Relaxed crystal structures

RbInO (C2/m), relaxed in r2SCAN:
{"group": "C2/m", "cell": {"a": 13.78, "b": 3.546, "c": 6.465, "beta": 106.22}, "sites": [["Rb", "4i", 0.1158, 0, 0.3376], ["In", "4i", 0.347, 0, 0.146], ["O", "4i", 0.2503, 0, 0.8102]]}
